Relaxed structures from a DFT study of interstitial H in a stack of monoclinic HfO2(010) between TiN(001) electrodes

They can include metastable forms and reference structures, such as a clean host or a free molecule. Learned potentials proposed many of the starting structures, and made any amorphous part.

A periodic cell (HHf56N60O112Ti60), relaxed in r2SCAN:
289
Lattice="10.59 0 0 3.6134 10.0883 0 0.1023 0.1834 29.9502" pbc="T T T"
Ti 7.377 0.649 0.044
Ti 3.291 1.375 0.022
N 10.062 4.466 0.001
Ti 8.025 4.885 0.02
N 5.957 5.293 0.024
N 12.418 6.145 0.027
Ti 6.28 7.394 0.023
Ti 8.649 9.086 0.005
N 6.577 9.467 0.02
N 9.413 0.232 0.068
N 5.307 1.076 0.068
Ti 9.7 2.351 0.071
Ti 5.702 3.165 0.054
Ti 1.479 4.099 0.065
N 10.71 8.653 0.07
Ti 4.476 9.826 0.069
Ti 12.696 8.238 0.169
N 7.377 0.667 2.138
N 3.266 1.495 2.085
Ti 1.21 1.915 2.095
N 9.745 2.357 2.119
Ti 7.695 2.78 2.127
N 5.639 3.185 2.106
Ti 3.581 3.617 2.071
N 1.523 4.02 2.112
Ti 10.065 4.467 2.115
N 8.006 4.874 2.103
Ti 5.952 5.293 2.111
N 3.895 5.705 2.096
Ti 12.42 6.109 2.143
N 10.371 6.552 2.127
Ti 8.316 6.969 2.117
N 6.27 7.377 2.102
Ti 4.224 7.788 2.101
N 12.736 8.229 2.134
N 8.623 9.065 2.129
Ti 6.584 9.472 2.128
N 4.512 9.9 2.116
Ti 9.426 0.266 2.156
Ti 5.316 1.07 2.154
Ti 10.655 8.645 2.169
N 9.432 0.244 4.236
N 5.322 1.084 4.24
Ti 3.266 1.506 4.214
N 1.214 1.92 4.2
Ti 9.747 2.349 4.222
N 7.69 2.77 4.235
Ti 5.633 3.196 4.195
N 3.582 3.599 4.212
Ti 1.526 4.028 4.214
N 10.06 4.448 4.247
Ti 8.006 4.869 4.247
N 5.95 5.279 4.229
Ti 3.9 5.694 4.241
N 12.429 6.124 4.247
N 8.318 6.965 4.249
Ti 6.262 7.373 4.241
N 4.207 7.799 4.213
Ti 12.736 8.227 4.248
N 6.571 9.482 4.235
Ti 4.513 9.899 4.215
Ti 7.382 0.669 4.263
Ti 10.367 6.547 4.279
N 10.681 8.653 4.267
Ti 8.631 9.053 4.262
Ti 9.448 0.25 6.325
Ti 5.324 1.108 6.324
N 3.269 1.497 6.323
Ti 1.228 1.933 6.289
N 9.747 2.343 6.329
Ti 7.67 2.777 6.339
Ti 3.585 3.584 6.332
N 1.531 4.021 6.339
Ti 5.943 5.257 6.348
N 3.893 5.693 6.341
N 6.262 7.368 6.338
Ti 4.212 7.791 6.32
N 12.743 8.23 6.339
N 4.519 9.903 6.316
N 7.384 0.671 6.37
N 5.628 3.183 6.378
Ti 10.06 4.439 6.392
N 7.998 4.859 6.36
Ti 12.428 6.118 6.365
N 10.377 6.544 6.361
Ti 8.324 6.953 6.392
Ti 10.671 8.652 6.393
N 8.629 9.075 6.356
Ti 6.577 9.479 6.353
Ti 7.392 0.784 8.426
Ti 3.253 1.514 8.394
N 1.226 1.922 8.363
Ti 9.801 2.275 8.384
Ti 1.554 3.976 8.396
Ti 7.931 4.767 8.415
Ti 3.907 5.685 8.405
Ti 10.414 6.53 8.387
Ti 6.2 7.346 8.385
N 4.21 7.797 8.398
Ti 12.818 8.28 8.38
Ti 8.614 9.156 8.376
Ti 4.509 9.918 8.372
N 9.462 0.244 8.468
N 5.329 1.09 8.453
N 7.671 2.77 8.455
N 3.55 3.578 8.457
N 5.937 5.259 8.542
N 12.439 6.153 8.547
N 8.349 6.954 8.548
N 6.57 9.455 8.527
Ti 5.573 3.147 8.644
N 10.055 4.427 8.579
N 10.669 8.675 8.55
O 3.2 1.326 10.437
O 4.506 9.883 10.449
O 9.932 2.241 10.474
O 3.855 5.642 10.49
O 6.388 7.308 10.498
O 7.723 0.627 10.551
O 5.243 3.348 10.601
O 12.107 4.228 10.601
O 7.99 4.918 10.584
O 12.648 8.339 10.56
O 10.443 6.564 10.661
Hf 8.341 6.891 10.747
Hf 10.646 8.942 10.729
O 8.577 8.975 10.683
Hf 10.012 4.141 10.779
Hf 6.414 9.489 10.763
Hf 12.629 6.294 10.875
Hf 9.706 0.324 11.186
Hf 5.707 5.243 11.303
Hf 3.236 3.042 11.391
O 5.29 6.691 12.617
O 1.715 2.66 12.73
O 4.242 1.746 12.846
O 9.73 4.182 12.793
O 4.161 4.295 12.811
O 12.6 6.138 12.845
O 10.939 8.949 12.772
O 6.273 9.377 12.806
O 9.339 1.391 12.93
O 6.784 4.287 12.89
O 8.545 6.807 12.852
O 3.336 9.108 12.867
Hf 4.822 8.082 13.815
Hf 10.751 2.726 13.878
Hf 5.468 3.045 13.896
Hf 8.267 5.013 14.146
Hf 9.897 7.83 14.058
Hf 3.726 0.347 14.226
Hf 2.918 5.184 14.317
Hf 12.726 9.983 14.33
O 5.548 1.25 14.92
O 10.039 6.063 14.893
O 10.76 1.041 15.002
O 4.507 6.282 15.016
O 8.552 8.963 15.018
O 1.516 3.814 15.235
O 6.01 8.893 15.345
O 4.215 3.75 15.388
O 9.444 3.686 15.373
O 6.851 3.791 15.355
O 11.283 8.744 15.361
O 3.356 8.724 15.478
O 7.354 6.271 15.571
O 8.153 1.138 15.717
O 2.813 1.271 15.69
O 12.581 6.225 15.785
Hf 6.433 0.12 16.402
Hf 10.915 5.11 16.45
Hf 5.624 5.236 16.396
Hf 4.756 10.156 16.499
H 9.382 7.775 16.708
Hf 7.446 7.956 16.779
Hf 2.894 2.924 16.888
Hf 8.166 2.872 16.853
Hf 12.649 7.891 16.936
O 6.441 1.836 17.526
O 1.147 1.855 17.518
O 5.69 6.918 17.499
O 11.065 6.718 17.716
O 4.337 4.318 17.879
O 9.599 4.267 17.898
O 11.379 9.304 17.948
O 8.678 9.517 17.883
O 1.69 4.26 17.964
O 6.965 4.298 17.965
O 3.462 9.324 17.952
O 6.117 9.35 17.972
O 9.07 1.822 18.35
O 3.057 6.858 18.344
O 3.773 1.897 18.366
O 8.142 6.919 18.438
Hf 9.912 7.91 18.879
Hf 5.544 2.919 19.006
Hf 10.812 2.889 19.016
Hf 4.744 7.925 19.01
Hf 3.778 0.119 19.433
Hf 12.664 10.179 19.448
Hf 2.973 5.147 19.455
Hf 8.226 5.135 19.462
O 5.511 1.203 20.142
O 10.79 1.162 20.097
O 4.717 6.194 20.11
O 9.938 6.22 20.123
O 6.826 3.747 20.487
O 1.521 3.768 20.464
O 5.963 8.823 20.48
O 11.235 8.802 20.458
O 9.459 3.739 20.567
O 4.178 3.777 20.583
O 3.317 8.805 20.562
O 8.607 8.832 20.553
O 2.859 1.173 20.927
O 7.312 6.186 20.948
O 12.638 6.214 20.928
O 8.162 1.148 20.968
Hf 1.115 0.162 21.581
Hf 5.613 5.147 21.613
Hf 10.881 5.163 21.553
Hf 10.03 10.204 21.584
Hf 2.892 2.863 22.044
Hf 7.319 7.93 21.989
Hf 12.615 7.952 22
Hf 8.218 2.853 22.102
O 1.149 1.879 22.693
O 10.926 6.841 22.744
O 5.573 6.895 22.713
O 6.464 1.793 22.832
O 9.605 4.359 23.036
O 6.941 4.244 23.115
O 1.746 4.275 23.102
O 4.322 4.289 23.12
O 11.401 9.309 23.113
O 3.44 9.415 23.053
O 6.121 9.352 23.079
O 8.729 9.353 23.099
O 9.27 1.84 23.549
O 8.244 6.877 23.452
O 3.737 1.843 23.613
O 2.948 6.976 23.576
Hf 4.703 8.118 24.141
Hf 10.883 3.058 24.196
Hf 9.941 7.912 24.16
Hf 5.472 2.898 24.261
Hf 3.002 5.227 24.535
Hf 8.176 5.154 24.583
Hf 7.346 10.081 24.623
Hf 12.608 10.111 24.634
O 5.195 1.257 25.538
O 11.869 4.819 25.471
O 4.731 6.576 25.529
O 0.923 1.862 25.64
O 9.371 3.781 25.635
O 6.799 3.925 25.609
O 9.62 6.352 25.586
O 8.557 8.725 25.606
O 11.146 8.887 25.568
O 5.859 9.067 25.62
O 4.144 3.986 25.733
O 3.292 8.879 25.687
O 7.963 1.355 25.762
Hf 10 10.153 26.622
Hf 6.023 5.433 26.909
Hf 10.529 4.869 27.033
Hf 7.913 2.865 27.204
Hf 8.49 7.27 27.225
Hf 4.575 8.147 27.181
Hf 1.158 1.829 27.616
O 8.123 5.066 27.741
O 3.184 1.816 27.812
Hf 3.716 3.745 27.762
O 6.435 7.361 27.758
O 9.875 2.795 27.89
O 5.834 3.512 27.896
O 1.639 4.032 27.889
O 4.118 5.929 27.859
O 10.381 6.652 27.936
O 4.496 9.99 27.943
O 8.908 9.155 27.994
O 7.336 1.081 28.061
N 4.281 7.992 29.785
N 1.286 2.062 29.898
N 7.806 2.971 29.908
N 3.689 3.789 29.89
Ti 3.993 5.981 29.943
Ti 10.495 6.748 29.938
N 8.418 7.152 29.884

A periodic cell (HHf56N60O112Ti60), relaxed in r2SCAN:
289
Lattice="10.59 0 0 3.6134 10.0883 0 0.1023 0.1834 29.9502" pbc="T T T"
Ti 3.275 1.4 0.036
N 10.045 4.493 0.001
Ti 8.008 4.91 0.038
N 5.941 5.317 0.028
Ti 3.873 5.819 0.009
N 12.4 6.172 0.028
Ti 10.378 6.595 -0.001
Ti 6.263 7.423 0.034
Ti 8.63 9.111 0.016
N 6.56 9.491 0.022
N 9.395 0.261 0.07
Ti 7.354 0.68 0.063
N 5.289 1.104 0.073
Ti 9.682 2.375 0.081
Ti 5.688 3.19 0.064
Ti 12.051 4.132 0.072
N 10.691 8.68 0.075
Ti 4.459 9.85 0.079
Ti 12.678 8.265 0.172
N 7.357 0.7 2.149
N 3.246 1.528 2.096
Ti 1.19 1.948 2.103
N 9.725 2.391 2.125
Ti 7.673 2.813 2.136
N 5.618 3.22 2.121
Ti 3.562 3.65 2.076
N 1.503 4.056 2.118
Ti 10.045 4.5 2.117
N 7.985 4.908 2.113
Ti 5.931 5.327 2.112
N 3.875 5.739 2.107
Ti 12.4 6.146 2.144
N 10.351 6.586 2.132
Ti 8.296 7.004 2.127
N 6.249 7.411 2.111
Ti 4.203 7.822 2.105
N 12.716 8.264 2.141
N 8.602 9.1 2.136
Ti 6.561 9.506 2.13
N 4.491 9.934 2.126
Ti 9.408 0.3 2.155
Ti 5.295 1.105 2.161
Ti 10.638 8.681 2.178
N 5.3 1.125 4.245
Ti 3.242 1.546 4.22
N 1.19 1.963 4.206
Ti 9.723 2.393 4.227
N 7.667 2.812 4.24
Ti 5.61 3.238 4.224
N 3.557 3.643 4.219
Ti 1.5 4.074 4.221
N 10.035 4.495 4.25
N 5.926 5.324 4.245
Ti 3.875 5.739 4.245
N 4.184 7.842 4.225
N 6.548 9.524 4.245
Ti 4.488 9.942 4.223
N 9.409 0.288 4.254
Ti 7.36 0.71 4.271
Ti 7.984 4.914 4.253
N 12.406 6.169 4.262
Ti 10.346 6.59 4.288
N 8.294 7.009 4.256
Ti 6.238 7.416 4.252
Ti 12.713 8.271 4.259
N 10.656 8.696 4.279
Ti 8.607 9.098 4.268
Ti 5.297 1.139 6.329
N 3.24 1.547 6.327
Ti 1.196 1.983 6.292
N 9.721 2.4 6.32
Ti 7.652 2.826 6.34
Ti 3.55 3.64 6.343
N 1.505 4.076 6.336
Ti 4.184 7.84 6.336
N 12.72 8.283 6.345
N 4.492 9.956 6.321
Ti 9.419 0.295 6.371
N 7.357 0.723 6.379
N 5.603 3.232 6.373
Ti 10.04 4.509 6.403
N 7.971 4.917 6.366
Ti 5.913 5.323 6.382
N 3.868 5.745 6.352
Ti 12.408 6.183 6.399
N 10.348 6.605 6.374
Ti 8.291 7.01 6.388
N 6.236 7.422 6.352
Ti 10.653 8.704 6.401
N 8.6 9.118 6.368
Ti 6.545 9.526 6.378
Ti 7.328 0.84 8.436
Ti 3.221 1.577 8.385
N 1.193 1.988 8.364
Ti 9.751 2.392 8.361
Ti 1.542 4.01 8.384
Ti 7.913 4.865 8.414
Ti 3.92 5.743 8.408
Ti 10.313 6.63 8.411
Ti 6.197 7.402 8.419
N 4.184 7.855 8.411
Ti 12.799 8.338 8.387
Ti 8.589 9.178 8.393
Ti 4.501 9.977 8.369
N 9.431 0.333 8.544
N 5.289 1.129 8.455
N 7.649 2.833 8.458
Ti 5.563 3.17 8.494
N 3.526 3.642 8.472
N 6.544 9.521 8.547
N 10.032 4.517 8.555
N 12.421 6.217 8.582
N 8.301 7.025 8.6
N 10.646 8.738 8.596
N 5.916 5.297 8.653
O 3.077 1.44 10.473
O 9.875 2.432 10.451
O 6.273 7.413 10.538
O 4.474 9.907 10.517
O 7.555 0.681 10.574
O 5.204 3.265 10.581
O 12.119 4.265 10.589
O 7.986 5.05 10.62
O 3.914 5.72 10.623
O 10.377 6.628 10.642
O 12.646 8.4 10.553
Hf 10.023 4.348 10.691
Hf 12.642 6.356 10.709
O 8.565 9.002 10.71
Hf 6.389 9.57 10.713
Hf 9.612 0.506 10.817
Hf 10.626 8.937 10.783
Hf 5.823 5.05 11.11
Hf 8.182 7.019 11.097
Hf 3.262 3.151 11.359
O 6.914 3.757 12.697
O 9.644 1.203 12.776
O 9.703 4.187 12.777
O 4.323 4.41 12.774
O 12.299 6.133 12.84
O 6.607 6.282 12.757
O 11.27 8.898 12.806
O 6.562 9.172 12.778
O 4.081 1.763 12.912
O 9.084 6.851 12.919
O 1.897 3.303 12.994
O 3.648 8.551 13.104
Hf 5.277 7.729 13.735
Hf 5.487 2.94 13.833
Hf 8.09 5.034 13.771
Hf 10.741 2.72 13.857
Hf 10.879 7.192 13.89
Hf 2.813 4.922 14.174
Hf 12.918 9.798 14.169
Hf 3.86 0.189 14.266
O 5.686 1.123 14.738
O 10.917 0.982 14.874
O 4.552 6.144 14.853
O 9.714 6.046 15.171
O 9.509 3.529 15.319
O 6.837 3.873 15.252
O 11.33 8.633 15.319
O 5.983 8.794 15.304
O 1.502 3.74 15.382
O 4.172 3.673 15.359
O 8.578 8.924 15.394
O 7.335 6.34 15.544
O 12.37 6.263 15.453
O 8.245 1.029 15.608
H 8.363 6.265 15.626
O 3.33 8.772 15.641
O 2.902 1.148 15.712
Hf 10.118 10.108 16.282
Hf 5.571 5.138 16.396
Hf 10.849 5.015 16.475
Hf 4.733 10.113 16.458
Hf 8.188 2.759 16.74
Hf 2.882 2.837 16.871
Hf 12.637 7.862 16.913
Hf 7.374 8.037 16.867
O 6.423 1.777 17.388
O 1.137 1.798 17.502
O 5.649 6.874 17.463
O 10.951 6.755 17.592
O 4.333 4.239 17.848
O 6.959 4.233 17.89
O 9.579 4.187 17.872
O 8.811 9.293 17.898
O 11.435 9.252 17.941
O 1.677 4.225 17.985
O 3.503 9.28 18.025
O 6.154 9.323 17.953
O 8.276 6.823 18.247
O 3.807 1.808 18.349
O 9.059 1.77 18.313
O 3.028 6.757 18.272
Hf 5.578 2.841 18.952
Hf 10.81 2.835 19.019
Hf 4.716 7.872 19.017
Hf 9.991 7.879 18.992
Hf 8.228 5.076 19.408
Hf 12.692 10.143 19.447
Hf 2.965 5.08 19.465
Hf 7.436 10.164 19.453
O 5.57 1.127 20.09
O 10.805 1.122 20.098
O 4.685 6.145 20.1
O 9.939 6.155 20.113
O 6.833 3.707 20.432
O 5.979 8.781 20.441
O 1.526 3.71 20.47
O 9.457 3.698 20.532
O 11.267 8.765 20.472
O 4.196 3.707 20.552
O 3.335 8.748 20.576
O 8.634 8.77 20.559
O 7.295 6.17 20.849
O 2.904 1.111 20.927
O 12.635 6.175 20.905
O 8.185 1.11 20.972
Hf 5.624 5.094 21.588
Hf 10.892 5.111 21.566
Hf 4.747 10.201 21.593
Hf 10.06 10.178 21.616
Hf 2.905 2.82 22.047
Hf 7.322 7.874 21.985
Hf 12.64 7.906 22.026
Hf 8.235 2.82 22.104
O 1.165 1.833 22.685
O 5.589 6.844 22.691
O 10.939 6.805 22.736
O 6.466 1.771 22.815
O 9.611 4.315 23.011
O 1.753 4.234 23.093
O 6.951 4.22 23.087
O 4.323 4.253 23.095
O 6.139 9.3 23.062
O 8.743 9.32 23.092
O 11.421 9.277 23.11
O 3.459 9.375 23.057
O 8.267 6.829 23.413
O 9.276 1.809 23.543
O 3.742 1.807 23.609
O 2.964 6.933 23.572
Hf 10.885 3.031 24.212
Hf 9.95 7.882 24.165
Hf 4.72 8.074 24.16
Hf 5.466 2.88 24.272
Hf 3.001 5.186 24.545
Hf 8.169 5.135 24.593
Hf 7.352 10.049 24.624
Hf 12.625 10.088 24.656
O 5.209 1.229 25.525
O 11.855 4.794 25.456
O 4.729 6.529 25.517
O 0.905 1.837 25.646
O 9.368 3.77 25.619
O 6.788 3.905 25.602
O 9.614 6.336 25.576
O 8.566 8.699 25.592
O 11.154 8.867 25.562
O 5.864 9.051 25.605
O 4.124 3.933 25.715
O 3.302 8.842 25.688
O 7.991 1.332 25.776
Hf 10.01 10.139 26.63
Hf 6.026 5.437 26.913
Hf 10.512 4.867 27.046
Hf 7.902 2.863 27.223
Hf 8.483 7.273 27.238
Hf 4.552 8.132 27.234
Hf 1.151 1.836 27.639
O 8.12 5.07 27.727
O 3.173 1.831 27.811
Hf 3.705 3.758 27.784
O 4.111 5.939 27.848
O 6.424 7.366 27.75
O 9.865 2.817 27.887
O 5.824 3.53 27.893
O 1.629 4.054 27.885
O 10.371 6.66 27.928
O 4.487 9.996 27.936
O 8.892 9.165 27.984
O 7.311 1.091 28.062
N 4.264 8.013 29.762
N 1.269 2.086 29.897
N 7.789 2.997 29.904
N 3.671 3.813 29.897
N 8.401 7.177 29.882

A periodic cell (HHf56N60O112Ti60), relaxed in HSE06:
289
Lattice="10.59 0 0 3.6134 10.0883 0 0.1023 0.1834 29.9502" pbc="T T T"
Ti 3.295 1.349 0.049
N 10.055 4.469 0.022
Ti 3.901 5.822 0.021
Ti 10.379 6.559 0.01
Ti 8.652 9.077 0.034
N 6.573 9.47 0.048
N 9.407 0.225 0.098
Ti 7.369 0.646 0.066
N 5.294 1.071 0.094
Ti 9.673 2.35 0.112
Ti 5.714 3.172 0.095
Ti 12.058 4.118 0.105
Ti 8.028 4.886 0.058
N 5.951 5.293 0.062
N 12.41 6.144 0.055
Ti 6.273 7.387 0.068
N 10.706 8.646 0.103
Ti 4.466 9.801 0.1
Ti 12.687 8.233 0.213
N 7.368 0.662 2.147
N 3.26 1.49 2.088
Ti 1.21 1.914 2.116
N 9.74 2.354 2.133
Ti 7.687 2.776 2.139
N 5.63 3.183 2.116
Ti 3.569 3.623 2.084
N 1.516 4.013 2.127
Ti 10.067 4.467 2.122
N 7.999 4.87 2.12
Ti 5.948 5.289 2.136
N 3.891 5.7 2.108
N 10.365 6.548 2.14
Ti 8.31 6.971 2.143
N 6.266 7.37 2.126
Ti 4.224 7.783 2.105
N 8.613 9.061 2.142
N 4.503 9.898 2.13
Ti 9.413 0.268 2.177
Ti 5.305 1.061 2.18
Ti 12.408 6.096 2.164
N 12.726 8.227 2.158
Ti 10.636 8.635 2.191
Ti 6.587 9.46 2.154
N 9.422 0.237 4.234
N 5.314 1.077 4.24
Ti 3.25 1.506 4.223
N 1.204 1.913 4.199
Ti 9.736 2.34 4.212
N 7.683 2.762 4.239
Ti 5.635 3.203 4.178
N 3.575 3.591 4.207
Ti 1.51 4.03 4.197
N 10.052 4.441 4.248
N 5.941 5.273 4.227
N 12.421 6.118 4.247
Ti 6.243 7.355 4.25
N 4.196 7.793 4.222
N 6.56 9.479 4.233
Ti 4.484 9.882 4.221
Ti 7.392 0.67 4.284
Ti 8.002 4.855 4.264
Ti 3.892 5.692 4.258
Ti 10.36 6.534 4.306
N 8.31 6.958 4.252
Ti 12.729 8.224 4.256
N 10.671 8.649 4.267
Ti 8.629 9.036 4.261
Ti 9.439 0.241 6.309
Ti 5.306 1.105 6.293
N 3.256 1.489 6.312
Ti 1.229 1.936 6.259
N 9.736 2.334 6.314
Ti 7.653 2.771 6.329
Ti 3.575 3.575 6.309
N 1.523 4.008 6.324
N 7.987 4.849 6.347
Ti 5.936 5.247 6.331
N 3.881 5.685 6.329
Ti 12.406 6.101 6.349
N 10.364 6.536 6.348
N 6.25 7.356 6.327
Ti 4.205 7.774 6.314
N 12.732 8.221 6.331
N 8.618 9.068 6.346
Ti 6.581 9.465 6.336
N 4.511 9.893 6.305
N 7.373 0.658 6.364
N 5.617 3.176 6.366
Ti 10.054 4.435 6.391
Ti 8.316 6.941 6.378
Ti 10.641 8.636 6.382
N 1.216 1.918 8.333
Ti 8.606 9.155 8.35
Ti 4.492 9.913 8.339
Ti 7.381 0.778 8.393
N 5.319 1.069 8.425
Ti 3.243 1.518 8.364
Ti 9.802 2.237 8.353
N 7.66 2.756 8.435
N 3.53 3.568 8.429
Ti 1.544 3.944 8.366
Ti 7.902 4.737 8.381
Ti 3.901 5.656 8.368
Ti 10.4 6.53 8.351
Ti 6.177 7.338 8.353
N 4.196 7.786 8.381
Ti 12.821 8.291 8.35
N 9.447 0.231 8.453
N 10.044 4.412 8.55
N 5.923 5.25 8.516
N 12.42 6.144 8.519
N 8.342 6.944 8.529
N 10.65 8.66 8.54
N 6.564 9.441 8.504
Ti 5.547 3.142 8.629
O 3.178 1.324 10.403
O 9.919 2.221 10.431
O 3.836 5.63 10.448
O 4.495 9.868 10.412
O 7.714 0.6 10.546
O 7.98 4.912 10.547
O 6.38 7.295 10.469
O 12.621 8.328 10.547
O 5.219 3.35 10.565
O 12.092 4.206 10.568
O 10.422 6.548 10.631
O 8.559 8.956 10.637
Hf 9.993 4.121 10.731
Hf 8.329 6.876 10.743
Hf 6.403 9.482 10.727
Hf 12.609 6.279 10.834
Hf 10.627 8.925 10.759
Hf 9.7 0.314 11.157
Hf 5.674 5.25 11.276
Hf 3.225 3.032 11.377
O 5.267 6.695 12.592
O 1.723 2.659 12.739
O 9.691 4.116 12.743
O 4.259 1.754 12.81
O 4.145 4.296 12.792
O 12.623 6.111 12.797
O 10.815 8.879 12.792
O 6.244 9.392 12.778
O 9.356 1.375 12.911
O 6.763 4.274 12.851
O 8.505 6.794 12.852
O 3.303 9.096 12.861
Hf 4.806 8.082 13.793
Hf 10.747 2.733 13.87
Hf 5.451 3.066 13.877
Hf 8.259 4.988 14.084
Hf 3.68 0.387 14.19
Hf 9.817 7.798 14.176
Hf 2.898 5.199 14.303
Hf 12.728 9.997 14.328
O 10.11 5.939 14.725
O 5.506 1.307 14.93
O 10.743 1.055 15.008
O 4.485 6.298 15.003
O 8.483 9.062 15.009
O 1.508 3.83 15.243
O 6.838 3.794 15.338
O 5.978 8.904 15.324
O 9.433 3.682 15.362
O 4.199 3.781 15.378
O 11.258 8.794 15.376
O 7.313 6.257 15.495
O 3.339 8.748 15.479
O 8.142 1.174 15.693
O 2.781 1.298 15.671
O 12.557 6.254 15.772
H 9.289 7.494 16.244
Hf 6.432 0.198 16.368
Hf 10.893 5.149 16.418
Hf 5.617 5.241 16.368
Hf 4.765 10.168 16.494
Hf 7.462 7.926 16.708
Hf 8.175 2.897 16.846
Hf 2.885 2.939 16.88
Hf 12.641 7.917 16.936
O 1.175 1.861 17.539
O 6.467 1.851 17.538
O 5.716 6.913 17.489
O 11.009 6.795 17.666
O 8.771 9.376 17.81
O 4.335 4.312 17.879
O 9.607 4.278 17.886
O 1.682 4.287 17.957
O 6.969 4.308 17.956
O 3.492 9.327 17.957
O 11.413 9.323 17.984
O 6.154 9.352 17.952
O 9.099 1.837 18.336
O 3.822 1.871 18.318
O 3.055 6.871 18.338
O 8.24 6.913 18.367
Hf 5.553 2.933 19.005
Hf 10.821 2.907 19.012
Hf 4.763 7.925 18.995
Hf 9.968 7.939 18.969
Hf 8.247 5.161 19.44
Hf 7.419 10.206 19.404
Hf 2.982 5.161 19.451
Hf 12.692 10.203 19.451
O 5.531 1.194 20.12
O 10.8 1.184 20.109
O 4.718 6.199 20.108
O 9.956 6.231 20.146
O 1.537 3.781 20.468
O 6.838 3.764 20.485
O 5.982 8.829 20.465
O 8.624 8.844 20.546
O 11.258 8.819 20.497
O 4.19 3.781 20.579
O 9.47 3.764 20.561
O 3.335 8.821 20.562
O 2.88 1.168 20.898
O 7.311 6.207 20.915
O 12.647 6.223 20.93
O 8.171 1.164 20.971
Hf 6.436 0.143 21.601
Hf 1.134 0.161 21.573
Hf 5.629 5.152 21.61
Hf 10.904 5.164 21.573
Hf 2.906 2.855 22.041
Hf 7.331 7.929 21.988
Hf 12.638 7.957 22.013
Hf 8.238 2.869 22.106
O 1.179 1.869 22.701
O 5.603 6.894 22.717
O 6.485 1.807 22.838
O 10.959 6.841 22.764
O 9.627 4.345 23.041
O 1.765 4.261 23.116
O 4.337 4.283 23.123
O 6.959 4.251 23.122
O 6.138 9.346 23.077
O 8.746 9.349 23.099
O 11.416 9.311 23.126
O 3.457 9.407 23.052
O 8.274 6.874 23.442
O 3.764 1.838 23.608
O 9.287 1.841 23.563
O 2.979 6.969 23.577
Hf 4.715 8.117 24.146
Hf 10.897 3.049 24.214
Hf 9.955 7.913 24.171
Hf 5.482 2.904 24.276
Hf 3.017 5.225 24.547
Hf 8.185 5.164 24.604
Hf 7.367 10.08 24.62
Hf 12.615 10.117 24.649
O 5.206 1.252 25.542
O 11.89 4.834 25.491
O 9.386 3.794 25.648
O 6.814 3.916 25.625
O 9.627 6.36 25.602
O 4.725 6.591 25.552
O 8.575 8.733 25.614
O 11.154 8.895 25.579
O 5.875 9.069 25.621
O 0.938 1.895 25.682
O 3.313 8.894 25.684
O 7.98 1.346 25.8
O 4.162 3.997 25.75
Hf 10.005 10.152 26.643
Hf 6.028 5.431 26.919
Hf 10.54 4.87 27.046
Hf 7.915 2.87 27.237
Hf 8.489 7.266 27.24
Hf 4.601 8.163 27.183
Hf 1.155 1.838 27.669
Hf 3.716 3.757 27.804
O 8.117 5.064 27.765
O 6.437 7.359 27.778
O 3.183 1.827 27.865
O 9.873 2.804 27.919
O 5.832 3.526 27.923
O 1.638 4.035 27.919
O 4.132 5.925 27.889
O 10.371 6.644 27.965
O 8.916 9.145 28.016
O 4.499 9.989 27.971
O 7.323 1.086 28.09
N 4.273 7.991 29.814
N 1.281 2.057 29.929
N 7.801 2.97 29.928
N 3.684 3.791 29.918
N 8.417 7.146 29.92
